Relaxed point defects in Ag2CNSClO4 (C2/c)

Each is one defect in a periodic cell, named by the atoms that it adds and removes. Nearby atoms may have rearranged, and its site needn't be the most stable one. Unless it was free, the lattice is the bulk crystal's, which may come from another functional.

One O vacancy (Ag24C12Cl12N12O47S12), relaxed in HSE06:
119
Lattice="-7.8376 7.3328 0.1065 -15.6752 0 0.213 -6.6144 0 17.2639" pbc="T T T"
Ag -11.769 1.227 0.188
Ag -11.758 6.075 0.178
N -9.518 1.177 0.29
Ag -19.598 3.673 0.265
N -9.508 6.079 0.313
N -17.346 3.631 0.404
C -8.831 1.164 1.23
C -8.801 6.061 1.239
C -16.651 3.619 1.339
O -4.474 1.537 1.559
O -12.213 3.908 1.618
O -20.038 6.347 1.739
Ag -6.706 3.531 2.311
Ag -14.549 5.989 2.42
Ag -14.488 1.106 2.537
S -7.828 1.143 2.547
S -7.758 6.027 2.522
S -15.64 3.602 2.649
Cl -4.019 0.951 2.787
O -12.075 6.854 2.84
O -11.902 1.973 2.901
Cl -11.745 3.417 2.885
O -2.612 1.195 2.968
O -19.802 4.387 3.001
Cl -19.612 5.823 3.005
O -10.365 3.74 3.078
O -18.22 6.106 3.223
O -4.758 1.51 3.886
O -12.543 3.99 3.937
O -20.4 6.408 4.057
Ag -9.534 0.969 4.421
Ag -17.342 3.343 4.519
Ag -9.299 6.172 4.542
O -6.435 3.982 4.895
O -14.188 1.519 5.017
O -14.273 6.396 5.013
O -16.447 1.161 5.703
O -8.6 3.771 5.795
O -7.09 1.978 5.95
O -16.434 6.078 5.89
Cl -7.219 3.421 5.961
Cl -15.032 1.074 6.134
O -14.825 4.379 6.101
Cl -15.036 5.815 6.081
S -11.197 1.176 6.328
S -11.167 6.072 6.305
Ag -4.481 1.12 6.439
S -19.025 3.604 6.41
Ag -12.208 3.603 6.441
O -22.61 6.954 6.451
Ag -20.193 5.991 6.628
O -14.591 6.356 7.337
O -22.4 3.911 7.434
C -10.176 1.19 7.63
C -17.984 3.623 7.694
C -10.211 6.079 7.655
N -9.48 1.192 8.565
N -17.265 3.633 8.612
Ag -7.233 1.232 8.682
N -4.987 1.257 8.816
Ag -15.049 3.794 8.82
N -25.221 6.077 8.825
N -12.838 3.62 8.901
Ag -22.938 6.014 8.892
N -20.651 6.128 9.042
C -12.144 3.653 9.837
C -19.973 1.281 9.968
C -19.957 6.139 9.977
O -15.466 0.988 10.143
O -7.731 3.391 10.177
O -15.585 5.868 10.289
Ag -9.991 1.322 10.951
Ag -17.838 3.777 11.045
S -11.132 3.704 11.144
Ag -25.684 6.243 11.167
S -18.963 1.314 11.278
S -18.943 6.161 11.287
O -7.408 0.488 11.428
Cl -15.083 1.493 11.433
O -15.297 2.927 11.449
Cl -15.084 6.382 11.535
Cl -22.935 3.93 11.636
O -23.1 5.369 11.607
O -13.692 1.231 11.679
O -13.69 6.069 11.682
O -21.542 3.628 11.819
O -15.886 0.881 12.454
O -15.835 5.814 12.62
O -23.705 3.379 12.716
Ag -12.811 3.871 13.039
Ag -20.643 1.477 13.18
Ag -20.639 6.354 13.153
O -9.722 0.923 13.5
O -17.551 3.355 13.607
O -25.419 5.812 13.674
O -11.892 1.202 14.37
O -19.718 3.653 14.48
Cl -10.497 1.481 14.576
O -10.311 2.917 14.61
O -27.57 6.1 14.587
O -18.136 0.474 14.695
Cl -18.32 3.924 14.68
O -18.126 5.359 14.707
Cl -26.171 6.371 14.766
S -14.497 3.712 14.923
S -22.332 6.186 15.025
S -22.319 1.287 15.075
Ag -15.619 1.324 15.14
Ag -15.611 6.231 15.196
Ag -23.446 3.783 15.286
O -10.051 0.927 15.822
O -17.875 3.375 15.929
O -25.702 5.811 16.001
C -13.482 3.687 16.231
C -21.318 6.163 16.335
C -21.313 1.264 16.39
N -12.789 3.68 17.168
N -20.625 1.25 17.33
N -20.625 6.143 17.271

One interstitial H atom (Ag24C12Cl12HN12O48S12, charge +1), loosely relaxed in r2SCAN:
121
Lattice="-7.6047 7.1507 0.0504 -7.6047 -7.1507 0.0504 -6.2969 0 17.0568" pbc="T T T"
N -9.233 -3.616 0.222
N -1.625 -1.212 0.173
N -9.245 1.158 0.218
C -8.507 -3.638 1.151
C -8.544 1.137 1.166
C -8.516 5.903 1.161
O -11.829 -1.005 1.542
O -4.323 1.412 1.502
O -11.751 3.756 1.55
Ag -6.486 3.427 2.145
Ag -6.391 -1.348 2.198
Ag -13.948 1.051 2.246
S -7.482 -3.675 2.436
S -7.535 1.097 2.468
S -7.504 5.865 2.459
O -11.717 -2.986 2.827
Cl -11.459 -1.548 2.825
O -4.005 -0.542 2.791
Cl -3.862 0.916 2.775
Cl -11.328 3.276 2.844
O -11.475 1.819 2.869
O -2.463 1.232 2.974
O -10.045 -1.343 3.077
O -9.938 3.6 3.083
O -4.655 1.485 3.844
O -12.242 -0.921 3.868
O -12.157 3.859 3.875
Ag -9.284 0.831 4.231
Ag -9.259 5.904 4.236
Ag -9.189 -3.774 4.286
O -6.256 -0.873 4.768
O -13.784 1.49 4.782
O -6.357 3.892 5.059
O -8.384 -5.939 5.564
O -6.898 -2.967 5.69
Cl -7.005 -1.519 5.818
O -8.396 -1.135 5.752
O -14.422 -0.539 5.835
Cl -14.592 0.91 5.827
O -6.829 1.84 6.147
Cl -7.068 3.25 6.094
O -8.447 3.564 6.141
S -10.863 -3.645 6.164
S -10.857 1.133 6.159
S -10.821 5.86 6.171
Ag -11.893 -1.277 6.402
Ag -4.2 1.061 6.377
Ag -12.015 3.448 6.408
O -6.443 -1.141 7.104
O -14.155 1.428 7.112
O -13.989 -3.277 7.441
C -9.856 -3.595 7.465
C -9.872 1.09 7.475
C -9.79 5.959 7.452
H -14.43 -3.566 8.344
N -9.148 -3.561 8.407
N -16.675 -1.127 8.435
N -9.18 1.058 8.43
Ag -6.957 -3.572 8.56
Ag -14.477 -0.732 8.616
Ag -7.003 0.725 8.636
N -12.297 -1.073 8.735
N -4.798 1.126 8.7
N -12.374 3.573 8.744
C -11.688 -5.967 9.689
C -11.607 -1.101 9.692
O -7.347 3.292 9.675
C -11.654 3.599 9.678
O -7.356 -1.428 10.041
O -15.041 1.183 10.021
Ag -9.535 -3.467 10.769
Ag -17.202 -1.077 10.807
Ag -9.537 1.295 10.785
S -10.668 -5.895 10.976
Cl -14.485 -3.318 11.03
O -14.712 -1.883 11.033
S -10.631 -1.123 11.013
S -10.627 3.64 10.96
O -13.088 -3.595 11.186
Cl -6.894 -0.954 11.338
Cl -14.519 1.526 11.336
O -7.041 0.499 11.369
O -13.128 1.154 11.433
O -14.648 2.967 11.499
O -13.108 5.866 11.573
O -15.265 -3.948 12.051
O -15.294 0.842 12.344
O -7.706 -1.545 12.372
Ag -12.302 -5.785 12.862
Ag -12.308 -0.94 12.86
Ag -12.277 3.744 12.866
O -9.366 -3.892 13.319
O -9.29 0.854 13.323
O -16.902 -1.508 13.351
O -11.579 -3.591 14.112
O -11.501 1.26 14.082
O -19.102 -1.231 14.19
Cl -10.184 -3.278 14.342
O -10.019 -1.826 14.29
Cl -10.097 1.502 14.335
O -9.866 2.947 14.281
Cl -17.708 -0.913 14.397
O -17.557 0.543 14.354
S -14.028 -5.868 14.676
S -14.02 -1.118 14.667
S -14.031 3.65 14.686
Ag -15.091 -3.45 14.909
Ag -7.552 -1.06 14.889
Ag -15.15 1.329 14.914
O -9.766 -3.741 15.645
O -9.724 1.02 15.643
O -17.261 -1.385 15.686
C -13.018 -5.898 15.975
C -13.003 -1.156 15.962
C -13.009 3.613 15.97
N -12.294 -1.172 16.905
N -12.281 3.595 16.898
N -19.909 1.218 16.964
Ag -10.108 -1.202 17.076
Ag -17.726 1.21 17.108
Ag -10.1 3.568 17.057

One interstitial H atom (Ag24C12Cl12HN12O48S12, charge -1), loosely relaxed in r2SCAN:
121
Lattice="-7.6047 7.1507 0.0504 -7.6047 -7.1507 0.0504 -6.2969 0 17.0568" pbc="T T T"
N -1.635 -1.252 0.102
Ag -11.402 1.04 0.093
Ag -3.869 3.609 0.073
N -9.262 -3.578 0.215
N -9.211 1.065 0.192
C -8.534 -3.626 1.143
C -8.495 1.037 1.13
C -8.545 5.876 1.108
O -4.425 -3.401 1.382
O -4.248 1.325 1.411
O -11.843 -1.127 1.473
Ag -6.392 -1.371 2.241
Ag -14.047 0.972 2.305
Ag -6.403 3.389 2.274
S -7.496 -3.697 2.413
S -7.495 1.011 2.423
S -7.573 5.827 2.426
O -3.926 -0.603 2.735
Cl -3.769 0.854 2.692
O -11.612 1.79 2.689
Cl -11.443 3.241 2.653
O -10.037 3.548 2.695
Cl -11.374 -1.514 2.795
O -11.46 -2.969 2.889
O -2.374 1.172 2.856
O -9.996 -1.115 2.969
O -4.555 1.449 3.747
O -12.206 -0.908 3.798
O -12.122 3.824 3.792
Ag -9.117 -3.809 4.265
Ag -9.308 5.575 4.283
Ag -9.124 0.988 4.395
O -6.24 3.776 4.657
O -6.182 -0.914 4.799
O -13.875 1.434 4.814
O -8.571 3.318 5.12
O -8.491 -5.978 5.554
O -8.383 -1.242 5.608
O -14.605 -0.652 5.673
Cl -7.179 3.327 5.706
O -6.788 -2.97 5.813
Cl -6.984 -1.519 5.842
Cl -14.718 0.79 5.806
O -6.889 1.86 5.958
S -10.772 -3.731 6.081
S -10.948 0.929 6.194
S -10.962 5.854 6.174
Ag -4.457 1.124 6.305
Ag -11.982 3.328 6.347
Ag -12.073 -1.322 6.633
O -6.575 -1.017 7.128
O -14.274 1.179 7.124
C -9.787 -3.725 7.38
C -9.93 1.079 7.478
C -9.936 5.924 7.453
O -13.221 -2.881 7.742
N -9.107 -3.692 8.349
N -16.814 -1.17 8.433
N -9.194 1.195 8.393
Ag -6.987 1.335 8.444
H -12.67 -3.18 8.483
Ag -14.621 -1.311 8.562
Ag -14.538 3.374 8.559
N -4.796 1.22 8.686
N -12.375 3.475 8.742
N -12.456 -0.396 9.114
C -11.684 -5.883 9.67
C -11.654 3.544 9.673
C -11.665 -0.678 9.934
O -7.324 -1.403 9.981
O -14.979 1.006 10.125
O -7.398 3.354 10.07
Ag -9.597 -3.323 10.607
Ag -17.149 -1.002 10.747
Ag -9.402 1.37 10.788
S -10.664 -5.809 10.957
S -10.636 3.655 10.957
S -10.558 -1.008 11.126
Cl -6.858 -0.901 11.248
O -6.992 0.557 11.262
Cl -14.548 -3.263 11.382
O -14.779 -1.826 11.406
Cl -14.629 1.532 11.42
O -14.834 2.977 11.415
O -13.071 5.917 11.5
O -13.131 -3.504 11.558
O -13.241 1.276 11.734
O -7.661 -1.457 12.318
O -15.476 0.923 12.427
O -15.295 -3.895 12.452
Ag -12.332 -5.691 12.826
Ag -12.316 3.723 12.819
Ag -12.278 -0.965 12.924
O -9.449 -3.834 13.271
O -17.052 -1.494 13.315
O -9.28 0.909 13.404
O -11.491 1.207 14.203
O -11.604 5.844 14.232
O -11.569 -3.577 14.297
O -17.726 0.534 14.342
Cl -10.155 -3.302 14.41
Cl -17.82 -0.924 14.396
Cl -10.097 1.515 14.428
O -9.936 2.968 14.381
O -9.967 -1.849 14.457
S -13.997 -5.883 14.7
S -14.045 -1.097 14.666
S -14.016 3.618 14.676
Ag -7.482 -1.082 14.836
Ag -15.217 1.322 14.928
Ag -15.107 -3.43 14.951
O -17.278 -1.37 15.663
O -9.678 1.043 15.726
O -17.229 3.276 15.677
C -12.99 -5.959 15.995
C -13.045 -1.134 15.972
C -13.049 3.574 16.004
N -12.338 -1.158 16.915
N -19.894 1.136 16.993
N -12.365 3.549 16.965
Ag -10.135 -1.192 17.069

One interstitial H atom (Ag24C12Cl12HN12O48S12, atomic moments summing to 0.8 μB), loosely relaxed in r2SCAN:
121
Lattice="-7.6047 7.1507 0.0504 -7.6047 -7.1507 0.0504 -6.2969 0 17.0568" pbc="T T T"
Ag -3.789 3.456 0.045
Ag -11.324 1.432 0.097
N -9.228 -3.548 0.236
Ag -4.078 -1.276 0.174
N -1.995 -1.152 0.23
N -9.166 1.204 0.253
Ag -14.193 -0.478 0.918
C -8.527 -3.562 1.188
C -8.448 1.14 1.185
O -11.944 -0.801 1.577
O -4.113 1.355 1.563
O -11.866 3.532 1.586
Ag -6.52 3.403 2.179
Ag -6.458 -1.369 2.338
S -7.525 -3.641 2.474
S -7.428 1.071 2.473
O -11.498 -2.84 2.702
Cl -11.331 -1.4 2.77
O -9.937 -1.065 2.787
O -4.116 -0.565 2.941
Cl -3.8 0.857 2.882
Cl -11.299 3.271 2.899
S -7.397 5.586 2.868
O -9.992 3.885 3.002
O -11.163 1.84 3.073
O -2.392 1.021 3.176
H -13.951 -1.212 3.679
O -11.988 -0.892 3.949
O -4.597 1.568 3.865
O -12.18 3.818 3.913
Ag -9.14 -3.88 4.35
Ag -9.07 0.987 4.384
Ag -9.185 5.759 4.482
O -13.879 1.39 4.831
O -6.205 -0.849 4.926
O -6.066 3.907 5.1
O -8.365 3.621 5.637
O -8.427 -1.174 5.679
O -6.883 -2.958 5.78
Cl -7.038 -1.511 5.905
O -16.006 1.185 5.851
O -6.871 1.814 5.872
O -14.441 -0.578 6.027
Cl -14.592 0.888 5.96
Cl -7.001 3.269 5.991
S -10.827 -3.659 6.196
S -10.822 1.08 6.226
Ag -4.382 1.085 6.347
S -10.927 5.875 6.256
Ag -12.006 3.378 6.395
Ag -11.929 -1.332 6.492
O -6.634 -1.117 7.24
O -14.058 1.44 7.186
O -6.729 3.647 7.362
C -9.81 -3.623 7.484
C -9.902 5.909 7.538
C -9.858 1.112 7.55
N -9.103 -3.592 8.427
N -16.776 -1.218 8.515
N -9.157 1.12 8.5
Ag -14.563 -1.181 8.629
Ag -6.95 1.144 8.588
Ag -14.51 3.58 8.618
N -4.746 1.205 8.685
N -12.355 -1.183 8.801
N -12.314 3.583 8.751
C -11.616 -5.902 9.657
C -11.645 -1.163 9.743
C -11.609 3.605 9.697
O -7.403 -1.39 10.05
O -14.924 1.045 9.981
O -7.414 3.353 10.025
Ag -9.47 -3.402 10.767
Ag -9.531 1.296 10.817
S -10.573 -5.852 10.925
Ag -17.19 -1.073 10.869
S -10.647 -1.125 11.046
S -10.615 3.641 11.002
Cl -14.562 -3.25 11.326
O -14.762 -1.8 11.311
Cl -6.826 -0.888 11.272
O -6.958 0.564 11.295
Cl -14.507 1.485 11.292
O -14.649 2.941 11.359
O -13.037 5.911 11.413
O -13.149 -3.507 11.506
O -13.12 1.151 11.523
O -15.343 0.877 12.303
O -15.322 -3.823 12.41
O -7.556 -1.45 12.396
Ag -12.236 -5.585 12.735
Ag -12.31 3.738 12.825
Ag -12.376 -1.011 12.861
O -9.267 -3.841 13.302
O -9.263 0.91 13.314
O -17.041 -1.502 13.415
O -11.463 -3.429 14.1
O -11.493 1.114 14.107
O -11.646 6.047 14.13
O -9.828 -1.735 14.245
Cl -10.054 -3.166 14.317
O -17.621 0.602 14.341
Cl -10.116 1.49 14.333
O -10.021 2.952 14.26
Cl -17.849 -0.841 14.421
S -13.961 -5.605 14.529
S -14.13 -1.054 14.649
Ag -7.244 -0.96 14.705
S -13.977 3.57 14.665
Ag -15.223 1.331 14.906
Ag -15.301 -3.323 14.981
O -9.65 -3.641 15.622
O -9.674 1.061 15.635
C -12.881 -5.731 15.74
O -17.467 -1.307 15.733
C -12.961 3.486 15.946
C -13.151 -1.132 15.963
N -19.749 1.228 16.698
N -12.46 -1.194 16.915
N -12.256 3.442 16.892
C -14.79 6.207 16.999

One interstitial Be atom (Ag24BeC12Cl12N12O48S12, charge +2), loosely relaxed in r2SCAN:
121
Lattice="-7.6047 7.1507 0.0504 -7.6047 -7.1507 0.0504 -6.2969 0 17.0568" pbc="T T T"
N -1.652 -1.193 0.061
Ag -11.492 1.592 0.099
Ag -3.717 3.128 0.114
Be -10.314 -1.246 0.28
N -9.432 0.192 0.489
N -9.432 -2.679 0.622
C -8.581 5.898 1.078
O -11.589 -1.128 1.343
C -8.654 0.583 1.298
O -4.179 -3.38 1.445
C -8.63 -3.087 1.401
O -4.363 1.27 1.491
Ag -6.606 3.405 2.136
Ag -6.144 -1.381 2.322
Ag -14.078 1.007 2.267
S -7.574 1.007 2.428
S -7.604 5.825 2.393
S -7.545 -3.585 2.483
O -11.501 1.788 2.745
O -9.973 -5.828 2.83
O -11.642 -2.978 2.827
Cl -11.422 -1.558 2.794
O -3.789 -0.568 2.849
Cl -3.743 0.891 2.757
Cl -11.331 3.239 2.776
O -9.934 3.539 2.973
O -10.095 -1.233 3.222
O -12.406 -0.857 3.54
O -4.494 1.474 3.834
O -12.133 3.809 3.83
Ag -9.193 5.708 4.327
Ag -9.095 1.059 4.448
Ag -9.104 -3.839 4.47
O -6.258 3.795 4.625
O -13.845 1.486 4.668
O -6.129 -0.891 4.774
O -8.349 -1.167 5.566
O -16.01 1.108 5.567
O -8.406 3.566 5.611
O -6.806 -2.946 5.757
Cl -6.96 -1.491 5.801
O -14.359 -0.564 5.757
Cl -14.591 0.877 5.757
O -6.835 1.817 5.806
Cl -6.994 3.273 5.758
S -10.9 -3.625 6.191
S -10.912 1.083 6.174
S -10.882 5.876 6.181
Ag -4.376 1.062 6.409
Ag -11.957 3.446 6.43
Ag -11.989 -1.308 6.482
O -14.081 -3.309 7.025
O -14.145 1.432 7.007
O -6.54 -1.02 7.098
C -9.833 5.919 7.444
C -9.875 -3.566 7.481
C -9.895 1.115 7.47
N -9.15 -3.537 8.41
N -16.698 -1.194 8.412
N -9.172 1.147 8.401
Ag -6.961 -3.532 8.523
Ag -14.522 -1.15 8.555
Ag -6.993 1.151 8.553
N -4.809 1.231 8.732
N -12.358 -1.124 8.825
N -12.383 3.608 8.763
C -11.691 -5.893 9.714
C -11.624 -1.099 9.746
C -11.651 3.648 9.686
O -14.799 -3.664 9.9
O -14.893 1.103 9.894
O -7.262 -1.344 10.038
Ag -17.173 -1.025 10.721
Ag -9.525 -3.418 10.753
Ag -9.474 1.349 10.757
S -10.654 -5.85 10.993
S -10.579 -1.069 11.018
S -10.606 3.692 10.96
Cl -14.509 -3.225 11.239
Cl -14.515 1.504 11.224
O -14.758 -1.792 11.344
Cl -6.865 -0.883 11.344
O -7.044 0.568 11.407
O -14.691 2.948 11.355
O -13.133 1.177 11.495
O -13.126 -3.485 11.58
O -13.077 5.967 11.649
O -15.377 -3.924 12.18
O -15.372 0.834 12.196
O -7.697 -1.51 12.355
Ag -12.397 -5.686 12.786
Ag -12.322 3.727 12.761
Ag -12.275 -0.975 12.85
O -9.319 -3.931 13.344
O -9.282 0.837 13.419
O -16.966 -1.399 13.534
O -11.492 1.25 14.168
O -10.029 -1.893 14.335
O -9.87 2.97 14.287
O -11.463 -3.774 14.353
Cl -10.085 -3.35 14.419
Cl -10.093 1.531 14.387
O -19.061 -0.93 14.514
Ag -14.762 1.329 14.509
Ag -14.971 -3.472 14.552
Cl -17.652 -0.81 14.632
S -14.039 -5.844 14.716
S -13.975 -1.145 14.695
S -13.924 3.672 14.662
Ag -7.558 -1.052 14.815
O -17.246 0.565 14.827
O -9.706 1.112 15.733
O -17.101 3.406 15.743
O -17.228 -1.577 15.861
C -13 -1.181 16.024
C -12.936 3.57 15.974
C -13.083 -5.846 16.051
N -12.264 3.517 16.942
N -12.319 -1.2 16.986
Ag -10.13 -1.16 17.043
N -20.024 1.276 17.076

One interstitial Be atom (Ag24BeC12Cl12N12O48S12), loosely relaxed in r2SCAN:
121
Lattice="-7.6047 7.1507 0.0504 -7.6047 -7.1507 0.0504 -6.2969 0 17.0568" pbc="T T T"
Ag -11.46 1.277 0.086
Ag -3.872 3.419 0.051
Ag -4.269 -1.335 0.215
N -2.211 -1.247 0.247
N -9.33 -3.521 0.302
N -9.313 1.128 0.276
Ag -14.566 -0.344 0.97
C -8.585 -3.516 1.221
C -8.567 1.139 1.189
O -4.345 1.398 1.552
O -11.994 3.357 1.553
O -11.882 -0.962 1.748
Ag -6.85 3.718 1.844
Ag -6.53 -1.248 2.345
S -7.509 -3.577 2.449
S -7.486 1.204 2.424
Cl -3.881 0.961 2.843
Cl -11.392 3.136 2.85
O -11.42 -2.968 2.896
Cl -11.33 -1.536 2.932
O -4.083 -0.486 2.945
O -10.043 3.659 2.868
O -2.476 1.25 3.01
S -7.429 5.745 3.024
O -11.349 1.716 3.124
O -9.992 -1.1 3.165
O -4.646 1.61 3.887
O -12.189 3.817 3.858
O -12.123 -1.063 4.134
Ag -9.544 5.77 4.179
Ag -9.073 -3.881 4.335
Ag -9.068 1.116 4.335
Be -13.691 -1.487 4.512
O -6.197 -0.836 4.908
O -13.635 1.551 4.913
O -13.527 -3.04 5.158
O -8.394 -1.103 5.747
O -15.802 0.954 5.657
O -6.669 1.993 5.792
O -8.206 3.789 5.756
O -6.867 -2.906 5.853
Cl -7.004 -1.454 5.934
O -13.995 -0.602 5.885
Cl -14.397 0.875 5.901
Cl -6.862 3.401 6.027
S -10.673 -3.687 6.234
S -10.694 1.21 6.246
S -10.881 5.904 6.232
Ag -4.279 1.085 6.331
Ag -11.929 3.497 6.331
Ag -11.37 -1.255 6.679
O -6.547 -1.024 7.236
O -14.064 1.298 7.226
O -14.068 -3.419 7.411
C -9.686 -3.68 7.547
C -9.803 5.932 7.47
C -9.732 1.236 7.576
N -16.657 -1.199 8.431
N -9.001 -3.649 8.507
N -9.051 1.227 8.54
Ag -6.862 1.184 8.627
Ag -14.466 -1.12 8.684
N -4.679 1.247 8.66
Ag -14.42 3.62 8.657
N -12.248 3.565 8.691
N -12.255 -1.144 8.821
C -11.552 3.604 9.644
C -11.57 -5.884 9.65
C -11.573 -1.129 9.788
O -14.926 1.077 9.949
O -7.399 -1.358 9.983
O -7.366 3.405 9.963
Ag -9.459 -3.389 10.827
Ag -17.142 -1.056 10.811
S -10.555 -5.86 10.937
Ag -9.491 1.32 10.874
S -10.574 3.666 10.958
S -10.613 -1.099 11.112
Cl -6.816 -0.892 11.221
Cl -14.543 -3.245 11.295
O -14.747 -1.793 11.324
O -6.95 0.56 11.281
Cl -14.502 1.487 11.27
O -13.028 5.907 11.343
O -14.633 2.942 11.358
O -13.134 -3.502 11.492
O -13.121 1.131 11.487
O -15.324 -3.854 12.341
O -7.544 -1.482 12.331
O -15.345 0.87 12.263
Ag -12.224 -5.599 12.752
Ag -12.283 3.723 12.776
Ag -12.407 -1.037 12.897
O -9.332 -3.888 13.289
O -9.265 0.868 13.335
O -17.087 -1.532 13.385
O -11.518 1.092 14.038
O -11.526 -3.435 14.062
O -11.699 5.983 14.085
O -9.865 -1.778 14.231
O -10.046 2.925 14.214
Cl -10.113 -3.202 14.305
O -17.696 0.556 14.319
Cl -10.151 1.465 14.316
Cl -17.908 -0.892 14.39
S -14.002 -5.59 14.492
S -14.019 3.446 14.542
S -14.231 -1.098 14.63
Ag -7.301 -1.007 14.646
Ag -15.333 1.288 14.939
Ag -15.355 -3.395 15.026
O -9.739 -3.703 15.602
O -9.767 1.057 15.636
C -12.962 -5.75 15.732
O -17.527 -1.36 15.7
C -13.016 3.387 15.829
C -13.282 -1.149 15.965
N -19.874 1.154 16.71
C -7.468 -1.049 16.796
N -12.32 3.364 16.784
N -12.62 -1.193 16.938

One interstitial Be atom (Ag24BeC12Cl12N12O48S12, charge +1, atomic moments summing to 0.6 μB), loosely relaxed in r2SCAN:
121
Lattice="-7.6047 7.1507 0.0504 -7.6047 -7.1507 0.0504 -6.2969 0 17.0568" pbc="T T T"
N -1.632 -1.251 0.063
Ag -11.502 1.519 0.193
Be -10.167 -1.262 0.296
N -9.429 0.302 0.448
N -9.19 -2.558 0.681
C -8.54 5.915 1.068
O -11.49 -1.141 1.339
C -8.662 0.696 1.271
O -4.126 1.573 1.431
O -11.816 3.655 1.521
C -8.335 -2.623 1.573
Ag -14.522 1.216 2.047
Ag -6.456 -1.248 2.235
Ag -6.392 3.48 2.179
S -7.613 1.143 2.415
S -7.529 5.95 2.355
S -7.447 -3.624 2.598
O -4.144 -0.49 2.608
Cl -3.859 0.943 2.708
Cl -11.39 -1.498 2.803
Cl -11.204 3.316 2.805
O -11.577 -2.918 2.912
O -11.183 1.865 2.894
O -9.854 3.824 2.854
O -2.465 1.109 3.052
O -10.085 -1.136 3.269
O -12.404 -0.779 3.474
O -4.714 1.519 3.719
O -11.982 3.881 3.874
Ag -9.156 5.877 4.29
Ag -9.094 -3.831 4.429
Ag -9.103 1.005 4.46
O -6.277 3.868 4.675
O -6.179 -0.888 4.802
O -13.749 1.531 4.797
O -15.945 1.141 5.601
O -8.439 3.639 5.626
O -8.361 -1.181 5.684
O -14.311 -0.552 5.785
Cl -14.531 0.896 5.825
O -6.903 1.851 5.764
Cl -7.04 3.312 5.773
O -6.773 -2.915 5.891
Cl -6.955 -1.464 5.876
S -10.907 -3.637 6.148
S -10.881 5.926 6.129
S -10.901 1.089 6.235
Ag -4.429 1.086 6.313
Ag -11.98 -1.317 6.421
Ag -11.94 3.46 6.4
O -14.128 -3.34 7.075
O -6.501 -0.932 7.14
O -14.143 1.384 7.127
C -9.858 5.97 7.411
C -9.906 -3.607 7.456
C -9.892 1.12 7.531
N -9.193 -3.589 8.396
N -16.743 -1.164 8.397
Ag -6.987 -3.593 8.515
N -9.167 1.16 8.462
Ag -6.977 1.198 8.546
Ag -14.571 -1.172 8.558
N -4.784 1.269 8.681
N -12.386 3.635 8.746
N -12.401 -1.186 8.79
C -11.67 -5.884 9.666
C -11.664 -1.15 9.709
C -11.667 3.672 9.68
O -14.887 1.081 9.914
O -14.902 -3.726 9.986
O -7.246 -1.37 9.977
Ag -9.511 -3.428 10.747
Ag -17.16 -1.045 10.731
Ag -9.566 1.348 10.803
S -10.638 -5.87 10.949
S -10.621 -1.108 10.978
S -10.639 3.711 10.967
Cl -14.519 1.488 11.245
Cl -14.552 -3.259 11.302
Cl -6.916 -0.887 11.293
O -7.137 0.558 11.341
O -14.765 -1.818 11.379
O -14.699 2.93 11.369
O -13.138 1.17 11.524
O -13.159 -3.528 11.592
O -5.524 -1.14 11.602
O -15.383 0.817 12.201
O -15.395 -3.913 12.285
O -7.767 -1.533 12.272
Ag -12.378 -5.74 12.737
Ag -12.319 -1.042 12.812
Ag -12.297 3.791 12.816
O -9.394 -4.029 13.316
O -9.397 0.814 13.387
O -16.951 -1.48 13.536
O -11.539 -3.773 14.287
O -10.037 -1.949 14.259
O -11.583 1.066 14.25
O -10.093 2.906 14.271
Cl -10.147 -3.399 14.373
Cl -10.207 1.466 14.386
S -14.045 -5.971 14.6
O -19.03 -1.133 14.607
Ag -14.841 1.269 14.581
S -13.992 3.607 14.607
S -13.993 -1.186 14.675
Cl -17.625 -0.922 14.664
Ag -14.982 -3.567 14.767
Ag -7.592 -1.159 14.798
O -17.315 0.484 14.813
O -9.71 1.073 15.714
O -17.201 3.359 15.71
C -13.038 -6.003 15.898
O -17.098 -1.643 15.869
C -12.951 -1.178 15.948
C -13.091 3.577 16
N -12.231 -1.172 16.88
N -19.958 1.129 16.908
N -12.51 3.562 17.017
Ag -16.429 -4.395 17.077
Ag -10.085 -1.319 17.075
